Relaxed structures: I4/mmm In(101) on I-4 Ni3P(100)

12 cells of In(101) on 3 of Ni3P(100), with [11-1] along [01-1]; the film is strained by +4.0% and −3.7% in the plane and +0.3% along its normal. The learned potential PET-MAD placed the film on the substrate, for up to three pairs of terminations. DFT then relaxed up to 6 Å on each side of the interface, with the rest of the substrate held and the rest of the film rigid, and the same atoms of each slab alone.

The interface (In60Ni108P36), relaxed in r2SCAN+rVV10:
204
Lattice="4.317 8.8444 0 -8.6339 8.8444 0 0 0 38.4" pbc="T T F"
Ni -0.916 4.179 6.723
Ni -5.233 13.024 6.723
Ni -0.916 13.024 6.723
P -3.107 4.075 7.029
P 1.21 4.075 7.029
P -3.107 12.92 7.029
Ni -6.389 10.876 7.062
Ni -2.072 10.876 7.062
Ni 2.245 10.876 7.062
Ni -4.411 7.16 7.344
Ni -0.094 7.16 7.344
Ni -4.411 16.005 7.344
P -5.212 9.185 7.62
P -0.895 9.185 7.62
P 3.422 9.185 7.62
Ni -2.149 5.882 7.825
Ni 2.168 5.882 7.825
Ni -2.149 14.726 7.825
Ni 0.069 2.45 8.134
Ni -4.248 11.294 8.134
Ni 0.069 11.294 8.134
Ni -7.419 9.071 8.41
Ni -3.102 9.071 8.41
Ni 1.215 9.071 8.41
Ni -4.321 5.095 8.746
Ni -0.004 5.095 8.746
Ni -4.321 13.939 8.746
Ni -2.109 3.48 9.017
Ni -6.426 12.324 9.017
Ni -2.109 12.324 9.017
P -3.321 6.961 9.247
P 0.996 6.961 9.247
P -3.321 15.806 9.247
Ni -5.527 7.666 9.417
Ni -1.21 7.666 9.417
Ni 3.107 7.666 9.417
Ni -1.154 1.199 9.888
Ni -5.471 10.043 9.888
Ni -1.154 10.043 9.888
P -7.605 10.729 10.033
P -3.288 10.729 10.033
P 1.029 10.729 10.033
Ni -2.103 5.412 10.371
Ni 2.214 5.412 10.371
Ni -2.103 14.257 10.371
Ni -0.027 3.704 10.661
Ni -4.344 12.548 10.661
Ni -0.027 12.548 10.661
Ni -7.46 8.581 10.837
Ni -3.143 8.581 10.837
Ni 1.174 8.581 10.837
Ni -4.322 6.385 11.148
Ni -0.005 6.385 11.148
Ni -4.322 15.229 11.148
P -5.315 8.438 11.544
P -0.998 8.438 11.544
P 3.319 8.438 11.544
Ni -2.138 2.91 11.599
Ni -6.455 11.755 11.599
Ni -2.138 11.755 11.599
Ni 0.021 1.487 12.111
Ni -4.296 10.331 12.111
Ni 0.021 10.331 12.111
P -3.155 4.849 12.159
P 1.162 4.849 12.159
P -3.155 13.693 12.159
Ni -6.497 6.896 12.572
Ni -2.18 6.896 12.572
Ni 2.137 6.896 12.572
Ni -0.979 4.709 12.868
Ni -5.295 13.553 12.868
Ni -0.978 13.553 12.868
Ni -6.515 9.523 13.072
Ni -2.198 9.523 13.072
Ni 2.119 9.523 13.072
Ni -4.277 7.857 13.38
Ni 0.04 7.857 13.38
Ni -4.277 16.702 13.38
P -1.162 2.522 13.633
P -5.479 11.366 13.633
P -1.162 11.366 13.633
Ni 0.979 3.231 13.772
Ni -3.338 12.076 13.772
Ni 0.979 12.076 13.772
Ni -3.343 5.619 14.331
Ni 0.974 5.62 14.334
Ni -3.35 14.466 14.326
P -5.478 6.335 14.479
P -1.161 6.337 14.482
P -5.48 15.185 14.483
Ni 0.016 0.985 14.743
Ni -4.298 9.829 14.739
Ni 0.018 9.829 14.745
Ni -6.499 8.192 15.071
Ni -2.18 8.195 15.073
Ni 2.134 8.196 15.078
Ni -0.975 4.13 15.237
Ni -5.296 12.981 15.235
Ni -0.978 12.973 15.235
Ni -6.506 10.779 15.558
Ni -2.191 10.777 15.561
Ni 2.13 10.779 15.564
P -3.156 4.019 15.928
P 1.16 4.021 15.929
P -3.163 12.866 15.926
Ni -4.264 7.404 15.958
Ni 0.049 7.4 15.967
Ni -4.268 16.253 15.964
Ni -2.104 5.915 16.498
Ni 2.212 5.917 16.5
Ni -2.117 14.759 16.486
P -5.324 9.281 16.627
P -1.011 9.279 16.637
P 3.313 9.284 16.64
Ni 0.015 2.471 16.945
Ni -4.319 11.318 16.933
Ni 0.011 11.309 16.936
Ni -4.328 5.104 17.515
Ni -0.002 5.096 17.538
Ni -7.494 9.103 17.475
Ni -3.189 9.101 17.482
Ni 1.137 9.095 17.473
Ni -4.321 13.928 17.558
Ni -2.08 12.407 17.746
Ni -2.074 3.568 17.759
Ni -6.398 12.417 17.761
P -3.303 6.965 17.981
P 1.019 6.961 17.989
P -3.305 15.81 17.973
Ni -5.417 7.656 18.153
Ni -1.096 7.659 18.176
Ni 3.216 7.655 18.174
Ni -1.116 1.291 18.797
Ni -5.442 10.114 18.787
Ni -1.159 10.137 18.789
P -7.498 10.874 18.792
P -3.227 10.885 18.783
P 1.125 10.859 18.775
Ni -2.136 5.563 19.14
Ni -2.111 14.414 19.118
Ni 2.19 5.56 19.165
Ni -0.117 3.61 19.523
Ni -4.524 12.419 19.549
Ni -0.134 12.445 19.468
In -6.465 8.233 20.535
In -2.199 8.254 20.547
In -4.353 6.026 20.594
In -0.051 6.094 20.584
In 2.159 8.271 20.561
In -4.323 14.889 20.574
In -2.239 3.758 21.001
In -2.261 12.594 20.954
In -6.617 12.717 21.144
In -0.092 1.517 21.343
In -0.134 10.377 21.287
In -4.564 10.421 21.368
In -1.442 6.252 23.504
In -4.716 6.202 23.639
In 1.697 6.163 23.557
In -3.142 9.005 23.647
In -3.68 14.997 23.612
In -6.506 9.003 23.703
In 3.122 8.994 23.83
In -2.991 3.337 23.855
In 0.197 3.26 23.893
In -0.009 9.146 23.937
In -5.219 12.11 23.911
In -1.961 12.056 23.852
In -1.504 2.127 26.443
In -3.302 5.075 26.443
In -0.065 5.075 26.443
In -5.101 8.023 26.443
In -1.863 8.023 26.443
In 1.374 8.023 26.443
In -6.9 10.971 26.443
In -3.662 10.971 26.443
In -0.424 10.971 26.443
In -5.461 13.919 26.443
In -2.223 13.919 26.443
In -4.022 16.867 26.443
In 0.181 1.121 29.084
In -1.618 4.069 29.084
In 1.62 4.069 29.084
In -6.654 7.017 29.084
In -3.417 7.017 29.084
In -0.179 7.017 29.084
In 3.059 7.017 29.084
In -5.215 9.966 29.084
In -1.978 9.966 29.084
In 1.26 9.966 29.084
In -3.776 12.914 29.084
In -0.539 12.914 29.084
In 0.044 3.043 31.797
In -4.993 5.991 31.797
In -1.755 5.991 31.797
In 1.483 5.991 31.797
In -6.792 8.94 31.797
In -3.554 8.94 31.797
In -0.316 8.94 31.797
In 2.922 8.94 31.797
In -5.353 11.888 31.797
In -2.115 11.888 31.797
In 1.123 11.888 31.797
In -3.914 14.836 31.797

The strained slab of I4/mmm In(101) alone (In60), relaxed in r2SCAN+rVV10:
60
Lattice="4.317 8.8444 0 -8.6339 8.8444 0 0 0 24" pbc="T T F"
In 0.314 1.4 6.664
In -1.481 4.335 6.664
In 1.762 4.349 6.667
In -6.513 7.286 6.669
In -3.266 7.306 6.664
In -0.042 7.287 6.655
In 3.199 7.301 6.659
In -5.079 10.231 6.667
In 1.393 10.237 6.665
In -1.843 10.264 6.672
In -3.642 13.187 6.668
In -0.393 13.205 6.671
In -3.109 3.25 9.369
In 0.141 3.274 9.365
In -4.881 6.226 9.37
In -1.65 6.193 9.364
In 1.586 6.233 9.363
In -0.229 9.145 9.363
In -6.696 9.156 9.365
In -3.455 9.177 9.368
In 3.021 9.172 9.363
In -5.266 12.109 9.366
In -2.023 12.13 9.373
In -3.814 15.058 9.365
In -1.376 2.231 11.992
In -3.175 5.179 11.992
In 0.063 5.179 11.992
In -4.974 8.127 11.992
In -1.736 8.127 11.992
In 1.502 8.127 11.992
In -6.772 11.075 11.992
In -3.534 11.075 11.992
In -0.297 11.075 11.992
In -5.333 14.023 11.992
In -2.096 14.023 11.992
In -3.894 16.972 11.992
In 0.308 1.225 14.633
In -1.49 4.173 14.633
In 1.747 4.173 14.633
In -6.527 7.122 14.633
In -3.289 7.122 14.633
In -0.051 7.122 14.633
In 3.186 7.122 14.633
In -5.088 10.07 14.633
In -1.85 10.07 14.633
In 1.388 10.07 14.633
In -3.649 13.018 14.633
In -0.411 13.018 14.633
In -3.066 3.147 17.345
In 0.171 3.147 17.345
In -4.865 6.096 17.345
In -1.627 6.096 17.345
In 1.61 6.096 17.345
In -6.664 9.044 17.345
In -3.426 9.044 17.345
In -0.188 9.044 17.345
In 3.049 9.044 17.345
In -5.225 11.992 17.345
In -1.987 11.992 17.345
In -3.786 14.94 17.345

The interface (In60Ni108P36), relaxed in r2SCAN+rVV10:
204
Lattice="4.317 8.8444 0 -8.6339 8.8444 0 0 0 38.4" pbc="T T F"
Ni -3.287 5.646 6.736
Ni 1.03 5.646 6.736
P -5.439 6.288 6.689
P -1.122 6.288 6.689
Ni -3.287 14.491 6.736
P -5.439 15.133 6.689
Ni 0.146 0.736 7.154
Ni -4.171 9.581 7.154
Ni 0.146 9.581 7.154
Ni -6.462 8.129 7.336
Ni -2.145 8.129 7.336
Ni 2.172 8.129 7.336
Ni -0.994 4.198 7.415
Ni -5.311 13.042 7.415
Ni -0.994 13.042 7.415
Ni -6.482 10.759 7.764
Ni -2.165 10.759 7.764
Ni 2.152 10.759 7.764
P -3.15 3.877 7.966
P 1.167 3.877 7.966
P -3.15 12.721 7.966
Ni -4.29 7.311 8.273
Ni 0.027 7.311 8.273
Ni -4.29 16.155 8.273
Ni -2.085 5.891 8.829
Ni 2.232 5.891 8.829
P -5.351 9.269 8.822
P -1.034 9.269 8.822
P 3.283 9.269 8.822
Ni -2.085 14.736 8.829
Ni -0.031 2.471 9.116
Ni -4.348 11.316 9.116
Ni -0.031 11.316 9.116
Ni -7.485 9.119 9.524
Ni -3.168 9.119 9.524
Ni 1.149 9.119 9.524
Ni -4.286 5.042 9.656
Ni 0.031 5.042 9.656
Ni -4.286 13.886 9.656
Ni -2.145 3.462 9.931
Ni -6.462 12.306 9.931
Ni -2.145 12.306 9.931
P -3.32 6.918 10.27
P 0.997 6.918 10.27
P -3.32 15.763 10.27
Ni -5.499 7.668 10.425
Ni -1.182 7.668 10.425
Ni 3.135 7.668 10.425
Ni -1.177 1.222 10.948
Ni -5.494 10.066 10.948
Ni -1.177 10.066 10.948
P -7.639 10.77 11.073
P -3.322 10.77 11.073
P 0.995 10.77 11.073
Ni -2.105 5.383 11.366
Ni 2.211 5.383 11.366
Ni -2.106 14.227 11.366
Ni -0.04 3.747 11.649
Ni -4.356 12.592 11.649
Ni -0.04 12.592 11.649
Ni -7.454 8.558 11.861
Ni -3.137 8.558 11.861
Ni 1.18 8.558 11.861
Ni -4.338 6.371 12.158
Ni -0.021 6.371 12.158
Ni -4.338 15.215 12.158
Ni -2.137 2.935 12.619
P -5.313 8.418 12.571
P -0.996 8.418 12.571
P 3.321 8.418 12.571
Ni -6.454 11.78 12.619
Ni -2.137 11.78 12.619
Ni 0.021 1.487 13.145
Ni -4.296 10.331 13.145
Ni 0.021 10.331 13.145
P -3.155 4.849 13.193
P 1.162 4.849 13.193
P -3.155 13.693 13.193
Ni -6.497 6.896 13.606
Ni -2.18 6.896 13.606
Ni 2.137 6.896 13.606
Ni -0.979 4.699 13.903
Ni -5.297 13.545 13.897
Ni -0.978 13.547 13.9
Ni -6.513 9.524 14.104
Ni -2.196 9.53 14.1
Ni 2.121 9.528 14.102
Ni -4.267 7.862 14.402
Ni 0.044 7.864 14.411
Ni -4.268 16.713 14.407
P -1.167 2.516 14.679
P -5.474 11.357 14.677
P -1.159 11.361 14.673
Ni 0.984 3.219 14.802
Ni -3.328 12.064 14.812
Ni 0.99 12.064 14.814
Ni -3.333 5.597 15.371
Ni 0.977 5.601 15.371
Ni -3.344 14.45 15.351
P -5.473 6.332 15.497
P -1.161 6.324 15.501
P -5.471 15.176 15.494
Ni 0.039 0.995 15.763
Ni -4.284 9.819 15.775
Ni 0.046 9.837 15.771
Ni -6.473 8.203 16.094
Ni -2.169 8.19 16.068
Ni 2.143 8.191 16.081
Ni -0.983 4.135 16.296
Ni -5.27 12.983 16.28
Ni -0.972 12.975 16.288
Ni -6.497 10.794 16.614
Ni -2.173 10.788 16.612
Ni 2.132 10.802 16.64
P -3.176 3.983 16.983
P 1.16 3.958 16.953
Ni -4.268 7.375 16.971
Ni 0.021 7.393 16.991
P -3.142 12.844 16.977
Ni -4.272 16.25 16.98
Ni -2.109 5.939 17.543
Ni 2.233 5.939 17.505
Ni -2.134 14.781 17.494
P -0.962 9.303 17.647
P 3.369 9.303 17.641
P -5.281 9.316 17.69
Ni -4.3 11.286 17.966
Ni -0.013 2.47 18.091
Ni -0.014 11.305 18.084
Ni -3.128 9.076 18.347
Ni -7.42 9.133 18.392
Ni 1.195 9.105 18.369
Ni 0.07 5.089 18.512
Ni -4.32 5.127 18.558
Ni -4.24 13.952 18.627
Ni -6.277 12.519 18.702
Ni -2.056 3.698 18.791
Ni -2.078 12.441 18.816
P -3.284 6.981 19.032
P 0.995 7.002 18.951
P -3.31 15.902 18.981
Ni -5.429 7.618 19.123
Ni 3.188 7.671 19.206
Ni -1.118 7.727 19.27
In 2.657 10.409 20.199
In -1.739 10.268 20.301
In -7.373 11.003 20.406
In -4.202 11.967 20.485
In 2.444 5.415 20.646
In 0.359 12.351 20.599
In -1.902 14.324 20.649
In -1.005 4.944 20.85
In -5.169 9.053 21.212
In 0.67 8.467 21.294
In -2.483 7.574 21.637
In -4.368 17.008 21.575
In 1.09 3.68 23.108
In -0.967 12.547 23.346
In -4.251 12.466 23.496
In -2.792 15.244 23.497
In -2.177 3.833 23.701
In 2.536 6.421 23.682
In -0.586 6.595 23.843
In -2.605 9.806 23.8
In -0.584 1.081 23.944
In 0.599 9.788 23.949
In -4.099 6.649 23.976
In -6.024 9.696 23.983
In -0.748 2.829 26.483
In -2.546 5.778 26.483
In 0.691 5.778 26.483
In -7.583 8.726 26.483
In -4.345 8.726 26.483
In -1.107 8.726 26.483
In 2.13 8.726 26.483
In -6.144 11.674 26.483
In -2.906 11.674 26.483
In 0.332 11.674 26.483
In -4.705 14.622 26.483
In -1.467 14.622 26.483
In -4.1 4.772 29.124
In -0.862 4.772 29.124
In -5.898 7.72 29.124
In -2.661 7.72 29.124
In 0.577 7.72 29.124
In -7.697 10.668 29.124
In -4.459 10.668 29.124
In -1.222 10.668 29.124
In 2.016 10.668 29.124
In -6.258 13.616 29.124
In -3.02 13.616 29.124
In -4.819 16.565 29.124
In -0.639 0.798 31.837
In -2.438 3.746 31.837
In 0.8 3.746 31.837
In -4.237 6.694 31.837
In -0.999 6.694 31.837
In 2.239 6.694 31.837
In -6.035 9.642 31.837
In -2.798 9.642 31.837
In 0.44 9.642 31.837
In -4.596 12.59 31.837
In -1.359 12.59 31.837
In -3.158 15.539 31.837

The interface (In60Ni108P36), relaxed in r2SCAN+rVV10:
204
Lattice="4.317 8.8444 0 -8.6339 8.8444 0 0 0 38.4" pbc="T T F"
Ni -6.546 9.629 6.749
Ni -2.229 9.629 6.749
Ni 2.088 9.629 6.749
P -1.021 2.484 6.874
P -5.338 11.328 6.874
P -1.021 11.328 6.874
Ni -4.303 7.9 6.965
Ni 0.014 7.9 6.965
Ni -4.303 16.744 6.965
Ni 1.065 3.146 7.157
Ni -3.252 11.991 7.157
Ni 1.065 11.991 7.157
P -5.477 6.294 7.646
P -1.16 6.294 7.646
P -5.477 15.139 7.646
Ni -3.287 5.646 7.694
Ni 1.03 5.646 7.694
Ni -3.287 14.49 7.694
Ni 0.072 1.024 8.13
Ni -4.245 9.868 8.13
Ni 0.072 9.868 8.13
Ni -1.017 4.184 8.316
Ni -5.334 13.028 8.316
Ni -1.017 13.028 8.316
Ni -6.534 8.048 8.41
Ni -2.218 8.048 8.41
Ni 2.1 8.048 8.41
Ni -6.424 10.83 8.954
Ni -2.107 10.83 8.954
Ni 2.21 10.83 8.954
P -3.159 4.016 9.199
P 1.157 4.016 9.199
P -3.16 12.86 9.199
Ni -4.335 7.286 9.37
Ni -0.018 7.286 9.37
Ni -4.335 16.13 9.37
Ni -2.112 5.877 9.859
Ni 2.205 5.877 9.859
P -5.327 9.234 9.906
P -1.01 9.234 9.906
P 3.307 9.234 9.906
Ni -2.112 14.721 9.859
Ni -0.003 2.51 10.28
Ni -4.32 11.354 10.28
Ni -0.003 11.354 10.28
Ni -7.483 9.126 10.591
Ni -3.166 9.126 10.591
Ni 1.15 9.126 10.591
Ni -4.345 5.062 10.76
Ni -0.028 5.062 10.76
Ni -4.345 13.907 10.76
Ni -2.13 3.45 11.087
Ni -6.447 12.294 11.087
Ni -2.13 12.294 11.087
P -3.334 6.924 11.343
P 0.983 6.924 11.343
P -3.334 15.768 11.343
Ni -5.526 7.645 11.511
Ni -1.209 7.645 11.511
Ni 3.108 7.645 11.511
Ni -5.497 10.035 12.051
Ni -1.18 10.035 12.051
Ni 3.137 10.035 12.051
P -7.638 10.745 12.191
P -3.321 10.745 12.191
P 0.996 10.745 12.191
Ni -2.119 5.409 12.443
Ni 2.198 5.409 12.443
Ni -2.119 14.254 12.443
Ni -0.04 3.743 12.751
Ni -4.357 12.588 12.751
Ni -0.04 12.588 12.751
Ni -7.454 8.558 12.955
Ni -3.137 8.558 12.955
Ni 1.18 8.558 12.955
Ni -4.338 6.371 13.251
Ni -0.021 6.371 13.251
Ni -4.338 15.215 13.251
Ni -2.137 2.935 13.712
P -5.313 8.418 13.664
P -0.996 8.418 13.664
P 3.321 8.418 13.664
Ni -6.454 11.78 13.712
Ni -2.137 11.78 13.712
Ni 0.024 1.485 14.225
Ni -4.291 10.326 14.237
Ni 0.026 10.326 14.23
P 1.158 4.849 14.287
P -3.155 4.856 14.278
P -3.153 13.703 14.292
Ni -6.493 6.895 14.725
Ni -2.18 6.893 14.711
Ni 2.121 6.887 14.709
Ni -0.979 4.704 15
Ni -5.295 13.55 14.986
Ni -0.986 13.561 14.986
Ni -6.512 9.52 15.199
Ni -2.191 9.513 15.219
Ni 2.13 9.507 15.216
Ni -4.29 7.868 15.52
Ni 0.02 7.852 15.523
Ni -4.282 16.687 15.483
P -1.144 2.523 15.743
P -1.164 11.385 15.737
P -5.471 11.363 15.756
Ni 0.971 12.091 15.846
Ni 0.99 3.227 15.879
Ni -3.346 12.082 15.875
Ni -3.398 5.633 16.456
Ni 0.97 5.6 16.511
Ni -3.325 14.447 16.52
P -1.159 6.316 16.631
P -5.495 15.142 16.613
P -5.483 6.352 16.675
Ni 0.04 0.965 16.846
Ni 0.055 9.858 16.817
Ni -4.27 9.839 16.869
Ni -2.244 8.121 17.2
Ni 2.045 8.104 17.185
Ni -6.495 8.178 17.181
Ni -0.94 4.151 17.406
Ni -5.289 12.991 17.382
Ni -1.011 13.038 17.38
Ni -2.153 10.826 17.637
Ni 2.166 10.811 17.62
Ni -6.485 10.786 17.66
P -3.107 3.957 17.988
Ni -4.332 16.237 18.009
P 1.215 3.94 18.077
P -3.123 12.842 18.088
Ni -0.053 7.256 18.264
Ni -4.356 7.352 18.272
Ni -2.275 5.927 18.6
P -0.975 9.221 18.641
Ni 2.126 5.891 18.708
P 3.317 9.204 18.731
P -5.287 9.299 18.753
Ni -2.242 14.801 18.786
Ni -0.036 2.404 19.032
Ni -0.022 11.363 19.022
Ni -4.327 11.351 19.067
Ni 1.161 9.196 19.229
Ni -7.427 9 19.338
Ni -3.066 9.239 19.36
In -4.333 5.021 20.139
In -0.519 4.804 20.184
In -4.36 15.596 20.47
In -5.901 12.946 20.567
In 1.193 7.234 20.796
In -2.366 7.272 20.819
In 2.04 11.072 20.764
In -2.753 12.942 20.837
In -5.808 7.549 20.887
In -1.171 10.283 21.161
In -7.718 10.59 21.335
In -4.397 10.264 21.438
In -3.248 4.326 23.035
In 0.032 4.392 23.321
In -3.886 16.091 23.506
In -1.179 1.388 23.651
In -4.858 7.049 23.708
In -1.64 7.087 23.723
In 1.558 7.247 23.706
In -5.409 13.151 23.72
In 0.055 10.195 23.819
In -2.134 13.043 23.786
In -6.439 9.999 23.932
In -3.124 9.958 24.007
In -1.416 2.888 26.426
In -3.215 5.836 26.426
In 0.023 5.836 26.426
In -8.251 8.784 26.426
In -5.013 8.784 26.426
In -1.776 8.784 26.426
In 1.462 8.784 26.426
In -6.812 11.732 26.426
In -3.574 11.732 26.426
In -0.337 11.732 26.426
In -5.373 14.68 26.426
In -2.135 14.68 26.426
In 0.268 1.882 29.067
In -1.53 4.83 29.067
In 1.708 4.83 29.067
In -6.567 7.779 29.067
In -3.329 7.779 29.067
In -0.091 7.779 29.067
In 3.147 7.779 29.067
In -5.128 10.727 29.067
In -1.89 10.727 29.067
In 1.348 10.727 29.067
In -3.689 13.675 29.067
In -0.451 13.675 29.067
In -3.106 3.804 31.779
In 0.131 3.804 31.779
In -4.905 6.753 31.779
In -1.667 6.753 31.779
In 1.57 6.753 31.779
In -6.704 9.701 31.779
In -3.466 9.701 31.779
In -0.228 9.701 31.779
In 3.009 9.701 31.779
In -5.265 12.649 31.779
In -2.027 12.649 31.779
In -3.826 15.597 31.779
